Relaxed surfaces of MnNaMo7Ba7O32 (P-4)

Miller indices refer to the conventional cell with roughly a = 5.5 Å, c = 25.1 Å. A slab's termination, or an adsorbate's site, needn't be the most stable one. Unless it was free, the lattice is the bulk crystal's, which may come from another functional.

A (001) slab (7 Ba, 1 Mn, 7 Mo, 1 Na and 32 O atoms), relaxed in r2SCAN+rVV10 with the first 28 atoms held:
48
Lattice="5.5574 0 0 0 5.5574 0 0 0 39.7551" pbc="T T F"
O 0.641 1.46 12.688
O 4.917 4.097 12.688
O 3.44 1.471 13.94
O 2.118 4.087 13.94
Ba 0 0 14.905
Mo 2.779 2.779 14.933
O 1.471 2.105 15.917
O 4.086 3.452 15.917
O 4.077 0.68 17.105
O 1.481 4.877 17.105
Mo 2.779 0 18.099
Ba 0 2.779 18.106
O 2.098 1.299 19.092
O 3.459 4.259 19.092
O 4.875 1.298 20.293
O 0.682 4.259 20.293
Mo 0 0 21.285
Ba 2.779 2.779 21.285
O 1.298 0.682 22.277
O 4.259 4.875 22.277
O 4.259 2.098 23.478
O 1.299 3.459 23.478
Ba 2.779 0 24.464
Mo 0 2.779 24.471
O 0.68 1.481 25.465
O 4.877 4.077 25.465
O 3.452 1.471 26.652
O 2.105 4.086 26.652
O 4.834 1.077 7.802
O 0.723 4.48 7.802
Mn 0 0 8.707
Na 2.779 2.779 9.041
O 1.117 0.738 9.613
O 4.44 4.819 9.613
O 4.213 2.134 10.735
O 1.345 3.423 10.735
Ba 2.779 0 11.746
Mo 0 2.779 11.688
Ba 0 0 27.632
Mo 2.779 2.779 27.644
O 1.477 2.086 28.631
O 4.08 3.472 28.631
O 4.086 0.778 29.772
O 1.471 4.779 29.772
Mo 2.779 0 30.717
Ba 0 2.779 30.802
O 2.024 1.223 31.72
O 3.533 4.335 31.72

A (001) slab (14 Ba, 2 Mn, 14 Mo, 2 Na and 64 O atoms), relaxed in r2SCAN+rVV10 with the first 52 atoms held:
96
Lattice="5.5574 0 0 0 5.5574 0 0 0 64.7066" pbc="T T F"
O 2.098 1.299 19.092
O 3.459 4.259 19.092
O 4.875 1.298 20.293
O 0.682 4.259 20.293
Mo 0 0 21.285
Ba 2.779 2.779 21.285
O 1.298 0.682 22.277
O 4.259 4.875 22.277
O 4.259 2.098 23.478
O 1.299 3.459 23.478
Ba 2.779 0 24.464
Mo 0 2.779 24.471
O 0.68 1.481 25.465
O 4.877 4.077 25.465
O 3.452 1.471 26.652
O 2.105 4.086 26.652
Mo 2.779 2.779 27.637
Ba 0 0 27.665
O 1.471 2.118 28.63
O 4.087 3.44 28.63
O 4.097 0.641 29.882
O 1.46 4.917 29.882
Ba 0 2.779 30.795
Mo 2.779 0 30.889
O 2.146 1.341 31.855
O 3.411 4.217 31.855
O 4.839 1.1 32.851
O 0.718 4.458 32.851
Mn 0 0 33.761
Na 2.779 2.779 33.761
O 1.1 0.718 34.67
O 4.458 4.839 34.67
O 4.217 2.146 35.666
O 1.341 3.411 35.666
Mo 0 2.779 36.632
Ba 2.779 0 36.726
O 0.641 1.46 37.639
O 4.917 4.097 37.639
O 3.44 1.471 38.891
O 2.118 4.087 38.891
Ba 0 0 39.856
Mo 2.779 2.779 39.884
O 1.471 2.105 40.869
O 4.086 3.452 40.869
O 4.077 0.68 42.056
O 1.481 4.877 42.056
Mo 2.779 0 43.05
Ba 0 2.779 43.057
O 2.098 1.299 44.044
O 3.459 4.259 44.044
O 4.875 1.298 45.244
O 0.682 4.259 45.244
O 4.834 1.077 7.81
O 0.724 4.48 7.81
Mn 0 0 8.715
Na 2.779 2.779 9.06
O 1.118 0.739 9.62
O 4.44 4.819 9.62
O 4.219 2.131 10.754
O 1.338 3.427 10.754
Ba 2.779 0 11.75
Mo 0 2.779 11.713
O 0.655 1.464 12.71
O 4.902 4.093 12.71
O 3.444 1.472 13.931
O 2.113 4.086 13.931
Ba 0 0 14.913
Mo 2.779 2.779 14.922
O 1.474 2.106 15.911
O 4.084 3.452 15.911
O 4.077 0.68 17.107
O 1.48 4.877 17.107
Mo 2.779 0 18.1
Ba 0 2.779 18.103
Mo 0 0 46.237
Ba 2.779 2.779 46.233
O 1.298 0.682 47.23
O 4.259 4.875 47.23
O 4.256 2.095 48.418
O 1.301 3.463 48.418
Ba 2.779 0 49.425
Mo 0 2.779 49.406
O 0.678 1.479 50.397
O 4.879 4.079 50.397
O 3.459 1.5 51.629
O 2.098 4.058 51.629
Ba 0 0 52.585
Mo 2.779 2.779 52.643
O 1.477 2.064 53.617
O 4.081 3.493 53.617
O 4.082 0.791 54.721
O 1.476 4.767 54.721
Mo 2.779 0 55.665
Ba 0 2.779 55.771
O 2.018 1.214 56.674
O 3.539 4.344 56.674
